Relaxed structures: Pm-3m YbPd(111) on P63/mmc Hf(0001)

3 cells of YbPd(111) on 7 of Hf(0001), with [1-21] along [5-4-10]; the film is strained by +1.4% and +1.4% in the plane and −1.1% along its normal. The learned potential PET-MAD placed the film on the substrate, for up to three pairs of terminations. DFT then relaxed up to 6 Å on each side of the interface, with the rest of the substrate held and the rest of the film rigid, and the same atoms of each slab alone.

The interface (35 Hf, 18 Pd and 18 Yb atoms), relaxed in r2SCAN+rVV10:
71
Lattice="-1.5914 8.269 0 -6.3655 -5.5126 0 0 0 38.4" pbc="T T F"
Hf -6.369 -1.838 7.508
Hf -3.186 -1.838 7.508
Hf -4.778 0.919 7.508
Hf -1.595 0.919 7.508
Hf -6.369 3.675 7.508
Hf -3.186 3.675 7.508
Hf -1.595 6.431 7.508
Hf -6.366 -3.676 9.929
Hf -4.775 -0.92 9.929
Hf -1.592 -0.92 9.929
Hf -6.366 1.836 9.929
Hf -3.183 1.836 9.929
Hf -4.775 4.593 9.929
Hf -1.592 4.593 9.929
Hf -6.365 -1.837 12.491
Hf -3.183 -1.837 12.491
Hf -4.774 0.919 12.491
Hf -1.591 0.919 12.491
Hf -6.365 3.675 12.491
Hf -3.183 3.675 12.491
Hf -1.591 6.431 12.491
Hf -6.347 -3.676 14.999
Hf -4.773 -0.913 14.977
Hf -1.602 -0.893 15
Hf -6.379 1.819 14.993
Hf -3.183 1.906 15.085
Hf -4.721 4.566 15.091
Hf -1.649 4.573 15.078
Hf -6.319 -1.851 17.42
Hf -3.212 -1.808 17.429
Hf -4.801 0.871 17.431
Hf -1.588 0.891 17.456
Hf -6.394 3.655 17.455
Hf -1.59 6.447 17.451
Hf -3.179 3.672 17.89
Pd -5.199 2.338 19.578
Pd -1.034 2.593 19.572
Pd -7.953 2.746 19.591
Pd -3.331 6.063 19.57
Yb -4.394 -3.232 20.368
Yb -6.972 -0.109 20.362
Yb -2.973 0.574 20.361
Pd -3.188 3.67 21.024
Pd -4.773 -0.918 21.992
Yb -5.314 2.045 22.514
Yb -0.716 2.654 22.516
Yb -3.537 6.32 22.514
Pd -4.292 -3.539 23.487
Pd -7.3 -0.033 23.488
Pd -2.761 0.811 23.478
Yb -3.189 3.669 24.523
Yb -0.008 0 24.563
Yb -4.782 -0.922 24.689
Pd -5.307 1.833 25.522
Pd -0.533 2.752 25.522
Pd -3.716 6.427 25.522
Yb -2.655 0.912 26.479
Yb -5.838 4.587 26.479
Yb -1.064 5.506 26.479
Pd -4.777 -0.923 27.607
Pd -3.186 3.67 27.607
Pd -1.595 8.264 27.607
Yb -5.307 1.831 28.523
Yb -0.533 2.75 28.523
Yb -3.716 6.425 28.523
Pd -2.654 0.914 29.448
Pd -5.836 4.589 29.448
Pd -1.062 5.508 29.448
Yb -4.779 -0.922 30.665
Yb -0.004 -0.004 30.665
Yb -3.187 3.671 30.665

The strained slab of Pm-3m YbPd(111) alone (18 Pd and 18 Yb atoms), relaxed in r2SCAN+rVV10:
36
Lattice="-1.5914 8.269 0 -6.3655 -5.5126 0 0 0 24" pbc="T T F"
Pd -5.362 2.211 6.664
Pd -0.808 2.502 6.664
Pd -3.352 6.304 6.67
Yb -4.306 -3.353 7.108
Yb -7.112 -0.108 7.091
Yb -2.9 0.705 7.107
Pd -6.364 -5.511 8.024
Pd -3.183 3.673 8.03
Pd -4.785 -0.915 8.609
Yb -5.339 1.985 9.328
Yb -0.646 2.66 9.328
Yb -3.581 6.389 9.331
Pd -4.277 -3.558 10.242
Pd -7.332 -0.034 10.23
Pd -2.753 0.852 10.243
Yb -0.002 0 11.265
Yb -3.185 3.679 11.262
Yb -4.78 -0.915 11.392
Pd -6.89 -2.755 12.292
Pd -5.299 1.838 12.292
Pd -3.707 6.432 12.292
Yb -7.421 -0.001 13.249
Yb -2.647 0.917 13.249
Yb -5.829 4.593 13.249
Pd -4.769 -0.918 14.377
Pd -7.952 2.757 14.377
Pd -3.178 3.676 14.377
Yb -6.89 -2.757 15.293
Yb -5.298 1.837 15.293
Yb -3.707 6.43 15.293
Pd -7.419 0.001 16.218
Pd -2.645 0.92 16.218
Pd -5.828 4.595 16.218
Yb -4.77 -0.917 17.434
Yb -7.953 2.758 17.434
Yb -3.179 3.677 17.434

The strained slab of Pm-3m YbPd(111) alone (18 Pd and 18 Yb atoms), relaxed in r2SCAN+rVV10:
36
Lattice="-1.5914 8.269 0 -6.3655 -5.5126 0 0 0 24" pbc="T T F"
Yb -6.885 -0.899 6.793
Yb -2.111 0.02 6.793
Yb -5.294 3.695 6.793
Pd -4.235 -1.817 7.907
Pd -7.418 1.858 7.907
Pd -2.644 2.777 7.907
Yb -6.358 -3.654 8.847
Yb -4.767 0.94 8.847
Yb -3.175 5.534 8.847
Pd -6.89 -0.897 9.77
Pd -2.116 0.022 9.77
Pd -5.299 3.697 9.77
Yb -4.233 -1.818 10.839
Yb -7.416 1.857 10.839
Yb -2.641 2.776 10.839
Pd -6.352 -3.656 11.771
Pd -4.76 0.938 11.771
Pd -3.169 5.531 11.771
Yb -6.876 -0.902 12.816
Yb -2.102 0.017 12.816
Yb -5.285 3.692 12.816
Pd -4.222 -1.819 13.833
Pd -7.405 1.856 13.833
Pd -2.631 2.775 13.833
Yb -6.345 -3.658 14.728
Yb -4.754 0.936 14.728
Yb -3.163 5.53 14.728
Pd -6.877 -0.9 15.916
Pd -2.103 0.019 15.916
Pd -5.286 3.694 15.916
Yb -4.228 -1.823 17.058
Yb -7.411 1.852 17.058
Yb -2.637 2.771 17.058
Pd -6.354 -3.658 17.381
Pd -4.763 0.936 17.381
Pd -3.171 5.529 17.381
